Relaxed surfaces of Ti6Ge5 (Ibam)

Miller indices refer to the conventional cell with roughly a = 8.0 Å, b = 16.9 Å, c = 5.2 Å. A slab's termination, or an adsorbate's site, needn't be the most stable one. Unless it was free, the lattice is the bulk crystal's, which may come from another functional.

A (010) slab (40 Ge and 48 Ti atoms), relaxed in r2SCAN:
88
Lattice="7.9329 0 0 0 10.4199 0 0 0 31.5805" pbc="T T F"
Ge 7.795 1.319 7.791
Ge 7.795 9.101 7.791
Ge 4.924 0 8.344
Ge 3 2.604 8.348
Ge 3 7.816 8.348
Ti 2.077 0 8.373
Ti 5.653 2.619 8.378
Ti 2.55 5.21 8.373
Ge 5.099 5.21 8.364
Ti 5.653 7.801 8.378
Ti 0.959 2.563 9.956
Ti 6.975 5.21 10.038
Ti 0.959 7.857 9.956
Ti 6.984 0 10.061
Ti 3.97 1.302 10.482
Ti 3.988 3.917 10.526
Ti 3.988 6.503 10.526
Ti 3.97 9.118 10.482
Ge 1.581 5.21 10.771
Ge 1.615 0 10.906
Ge 6.343 2.603 10.867
Ge 6.343 7.817 10.867
Ge 2.424 2.606 12.248
Ge 2.424 7.814 12.248
Ge 5.479 0 12.278
Ge 5.506 5.21 12.289
Ti 0.004 3.916 12.536
Ti 0.004 6.504 12.536
Ti 7.926 1.307 12.551
Ti 7.926 9.113 12.551
Ti 3.041 0 13.383
Ti 4.872 2.61 13.388
Ti 3.055 5.21 13.387
Ti 4.872 7.81 13.388
Ge 0.764 0 14.638
Ge 7.159 2.608 14.636
Ge 0.77 5.21 14.626
Ge 7.159 7.811 14.636
Ti 6.012 0 14.748
Ti 1.918 2.604 14.739
Ti 1.918 7.816 14.739
Ti 6.015 5.21 14.758
Ge 3.966 1.303 15.79
Ge 3.966 3.906 15.79
Ge 3.966 6.514 15.79
Ge 3.966 9.117 15.79
Ti 1.921 0 16.832
Ti 6.015 2.604 16.842
Ti 1.918 5.21 16.822
Ti 6.015 7.816 16.842
Ge 7.169 0 16.943
Ge 0.774 2.608 16.945
Ge 0.774 7.811 16.945
Ge 7.163 5.21 16.954
Ti 4.892 0 18.198
Ti 3.061 2.61 18.193
Ti 4.878 5.21 18.194
Ti 3.061 7.81 18.193
Ti 0.007 1.307 19.03
Ti 7.929 3.916 19.045
Ti 7.929 6.504 19.045
Ti 0.007 9.113 19.03
Ge 2.454 0 19.302
Ge 5.509 2.606 19.332
Ge 2.427 5.21 19.292
Ge 5.509 7.814 19.332
Ge 6.318 0 20.674
Ge 1.589 2.603 20.713
Ge 1.589 7.817 20.713
Ge 6.352 5.21 20.81
Ti 3.963 1.302 21.098
Ti 3.945 3.917 21.055
Ti 3.945 6.503 21.055
Ti 3.963 9.118 21.098
Ti 0.949 0 21.52
Ti 0.958 5.21 21.543
Ti 6.974 2.563 21.624
Ti 6.974 7.857 21.624
Ge 3.009 0 23.237
Ti 5.856 0 23.208
Ti 2.28 2.619 23.203
Ge 4.933 2.604 23.232
Ge 2.834 5.21 23.216
Ti 5.383 5.21 23.208
Ti 2.28 7.801 23.203
Ge 4.933 7.816 23.232
Ge 0.138 1.319 23.79
Ge 0.138 9.101 23.79

A (010) slab (20 Ge and 24 Ti atoms), relaxed in r2SCAN with the first 18 atoms held:
44
Lattice="5.21 0 0 0 7.9329 0 0 0 30.5203" pbc="T T F"
Ge 2.605 2.376 12.232
Ge 0 5.557 12.232
Ti 1.302 0 12.56
Ti 3.907 0 12.56
Ti 0 3.068 13.393
Ti 2.605 4.865 13.393
Ge 0 0.772 14.645
Ge 2.605 7.16 14.645
Ti 2.605 1.919 14.73
Ti 0 6.013 14.73
Ge 1.302 3.966 15.79
Ge 3.907 3.966 15.79
Ge 2.605 0.772 16.936
Ti 0 1.919 16.85
Ti 2.605 6.013 16.85
Ge 0 7.16 16.936
Ti 2.605 3.068 18.187
Ti 0 4.865 18.187
Ge 1.302 0 7.73
Ge 3.907 0 7.73
Ti 0 2.155 8.331
Ti 2.605 5.778 8.331
Ge 2.605 3.084 8.357
Ge 0 4.849 8.357
Ti 2.605 0.986 9.961
Ti 0 6.947 9.961
Ti 1.302 3.966 10.511
Ti 3.907 3.966 10.511
Ge 0 1.601 10.882
Ge 2.605 6.332 10.882
Ti 1.302 0 19.04
Ti 3.907 0 19.04
Ge 0 2.441 19.312
Ge 2.605 5.492 19.312
Ge 2.605 1.572 20.798
Ge 0 6.36 20.798
Ti 1.302 3.966 21.09
Ti 3.907 3.966 21.09
Ti 0 0.96 21.521
Ti 2.605 6.973 21.521
Ti 2.605 2.601 23.171
Ti 0 5.332 23.171
Ge 0 2.774 23.285
Ge 2.605 5.159 23.285

A (011) slab (30 Ge and 36 Ti atoms), relaxed in r2SCAN with the first 27 atoms held:
66
Lattice="7.9329 0 0 -3.9665 8.8331 0 0 0 29.4396" pbc="T T F"
Ti 0.898 1.522 11.791
Ge 6.342 2.632 12.133
Ge 3.966 7.681 12.328
Ge 2.376 3.897 12.523
Ti 4.865 5.006 12.866
Ge -0.772 6.202 13.235
Ti 3.966 1.934 13.281
Ti 1.919 6.284 13.26
Ti 0 3.826 13.865
Ti -1.919 8.31 13.885
Ge 0.772 8.391 13.911
Ti 7.035 0.754 14.28
Ge 1.59 1.864 14.622
Ge 3.966 6.912 14.817
Ge 5.557 3.128 15.013
Ti 3.068 4.238 15.355
Ge 0.772 5.434 15.724
Ti -1.919 5.515 15.749
Ti 3.966 1.166 15.77
Ti 0 3.058 16.354
Ti 1.919 7.541 16.375
Ge -0.772 7.623 16.4
Ti -3.068 8.819 16.769
Ge 6.342 1.095 17.111
Ge 3.966 6.144 17.306
Ge 2.376 2.36 17.502
Ti 4.865 3.47 17.844
Ge 0.019 0.425 7.502
Ge 2.612 5.567 7.642
Ti 4.874 6.781 8.149
Ge -0.678 7.684 8.217
Ti 3.905 3.517 8.254
Ti 1.982 7.853 8.343
Ti 0.141 5.379 8.676
Ge 4.689 1.158 8.843
Ti 2.048 0.966 8.972
Ti -0.909 2.181 9.465
Ge 1.609 3.4 9.64
Ge 5.646 4.684 9.725
Ge 3.973 8.496 9.911
Ti 3.136 5.775 10.447
Ge 0.781 6.937 10.661
Ti 4.003 2.763 10.769
Ti -1.908 7.028 10.816
Ti -0.026 4.598 11.302
Ti 5.858 0.231 11.408
Ge 3.202 0.357 11.385
Ge -0.762 4.655 18.159
Ti 3.941 0.419 18.319
Ti 1.905 4.762 18.278
Ti -1.922 6.756 18.847
Ti 0.032 2.26 18.88
Ge 0.787 6.939 18.904
Ti 3.135 8.078 19.235
Ge 1.671 0.307 19.848
Ge 3.987 5.22 19.93
Ge 5.531 1.718 19.997
Ti 3.04 2.724 20.072
Ti -1.645 4.131 20.564
Ti 0.199 8.489 20.94
Ti 1.776 5.907 21.111
Ge 0.852 3.552 21.152
Ti -0.199 1.276 21.351
Ti -3.103 7.162 21.413
Ge -0.786 6.283 21.611
Ge 2.561 8.038 22.126

A (001) slab (40 Ge and 48 Ti atoms), relaxed in r2SCAN:
88
Lattice="7.9329 0 0 0 16.8805 0 0 0 25.1199" pbc="T T F"
Ti 0.134 5.077 7.405
Ti 7.799 11.803 7.405
Ge 0 0 7.509
Ge 7.109 7.194 8.244
Ge 0.824 9.686 8.244
Ge 6.408 3.523 8.613
Ge 2.408 4.857 8.552
Ge 5.525 12.023 8.552
Ge 1.525 13.358 8.613
Ti 5.958 1.043 8.743
Ge 3.278 1.13 8.695
Ti 1.974 15.837 8.743
Ge 4.655 15.751 8.695
Ti 0.931 2.279 8.85
Ti 1.77 7.395 8.825
Ti 6.163 9.486 8.825
Ti 7.002 14.602 8.85
Ti 4.877 6.03 8.928
Ti 3.056 10.851 8.928
Ge 3.966 8.44 9.68
Ti 4.022 3.241 9.78
Ti 3.911 13.639 9.78
Ti 0.004 5.215 9.924
Ti 7.929 11.666 9.924
Ge 0 0 10.061
Ti 6.032 7.388 11.15
Ti 1.901 9.492 11.15
Ge 4.714 1.173 11.224
Ge 1.61 3.557 11.229
Ti 3.087 5.996 11.211
Ti 4.846 10.884 11.211
Ge 6.323 13.324 11.229
Ge 3.219 15.708 11.224
Ti 2.05 1.048 11.337
Ti 7.047 2.379 11.31
Ge 5.563 4.866 11.251
Ge 0.788 7.261 11.297
Ge 7.145 9.619 11.297
Ge 2.37 12.014 11.251
Ti 0.886 14.502 11.31
Ti 5.883 15.832 11.337
Ge 3.966 8.44 12.437
Ti 3.962 3.249 12.562
Ti 0.005 5.191 12.558
Ti 7.928 11.689 12.558
Ti 3.971 13.631 12.562
Ge 0 0 12.683
Ge 3.178 1.179 13.823
Ti 4.852 6.062 13.81
Ti 1.917 7.392 13.783
Ti 6.016 9.489 13.783
Ti 3.081 10.819 13.81
Ge 4.754 15.702 13.823
Ti 0.879 2.444 13.909
Ge 6.337 3.574 13.869
Ge 2.356 4.884 13.891
Ge 7.185 7.267 13.896
Ge 0.748 9.613 13.896
Ge 5.577 11.997 13.891
Ge 1.596 13.307 13.869
Ti 7.054 14.437 13.909
Ti 5.867 1.052 13.97
Ti 2.066 15.829 13.97
Ge 3.966 8.44 15.059
Ti 3.963 3.225 15.196
Ti 3.97 13.655 15.196
Ti 7.878 5.199 15.34
Ti 0.055 11.681 15.34
Ge 0 0 15.44
Ti 7.022 2.41 16.191
Ti 0.911 14.47 16.191
Ti 2.197 1.046 16.295
Ti 3.036 6.161 16.27
Ti 4.897 10.719 16.27
Ti 5.736 15.835 16.295
Ge 0.689 7.311 16.425
Ti 5.941 7.397 16.377
Ti 1.992 9.483 16.377
Ge 7.244 9.57 16.425
Ge 5.492 4.917 16.507
Ge 2.441 11.963 16.507
Ge 1.558 3.583 16.567
Ge 6.375 13.298 16.567
Ge 4.791 1.246 16.876
Ge 3.142 15.635 16.876
Ge 3.966 8.44 17.611
Ti 3.833 3.363 17.715
Ti 4.1 13.518 17.715

A (101) slab (30 Ge and 36 Ti atoms), relaxed in r2SCAN:
66
Lattice="9.4908 0 0 -4.7454 8.4402 0 0 0 26.9163" pbc="T T F"
Ge 3.365 7.359 7.358
Ge 4.386 3.693 7.789
Ti -1.166 6.085 7.844
Ge -2.624 8.312 7.857
Ti -0.263 1.017 8.034
Ti 6.968 3.407 7.958
Ti 2.312 5.189 7.999
Ge 0.112 3.588 8.075
Ti 4.384 1.124 8.218
Ge 0.902 7.348 8.53
Ti 5.417 6.079 8.731
Ge 6.865 1.167 9.225
Ti 2.186 2.433 9.499
Ge -2 4.876 10.055
Ti 0.726 5.221 10.125
Ge 0.742 0.023 10.18
Ti 5.512 3.199 10.196
Ti 3.031 7.408 10.183
Ti -1.615 7.379 10.267
Ge 3.45 4.906 10.43
Ti -0.781 2.354 10.788
Ge 4.05 1.18 10.86
Ge 0.658 7.278 11.69
Ti 5.49 6.058 11.813
Ge 1.323 3.553 12.121
Ti 6.347 1.054 12.295
Ge 8.787 0.012 12.374
Ti 1.713 1.061 12.417
Ti 4.033 3.24 12.372
Ti -0.684 5.213 12.376
Ge 6.743 3.546 12.59
Ti 2.568 6.034 12.968
Ge -2.069 7.291 13.047
Ge 3.954 1.149 13.869
Ti -0.682 2.406 13.949
Ge 4.633 4.894 14.327
Ti 2.569 3.227 14.541
Ti -2.148 5.2 14.544
Ti 0.173 7.38 14.5
Ge 2.59 8.428 14.542
Ti 5.029 7.387 14.621
Ge 0.563 4.888 14.795
Ti 5.886 2.382 15.103
Ge 1.227 1.163 15.227
Ti 2.667 6.086 16.129
Ge -2.164 7.26 16.056
Ge -1.565 3.534 16.487
Ti 3.5 1.061 16.65
Ti 8.345 1.032 16.733
Ti 5.864 5.241 16.721
Ge 1.143 8.418 16.736
Ti 1.159 3.219 16.791
Ge 3.885 3.564 16.861
Ti -0.301 6.007 17.417
Ge 4.511 7.273 17.691
Ti 5.959 2.361 18.186
Ge 0.983 1.092 18.386
Ti -2.498 7.316 18.698
Ge 1.774 4.852 18.841
Ti -0.426 3.251 18.917
Ti 2.149 7.423 18.883
Ti 4.408 5.034 18.958
Ge 4.51 0.128 19.06
Ti 3.051 2.355 19.073
Ge -2.501 4.747 19.127
Ge 8.011 1.081 19.558
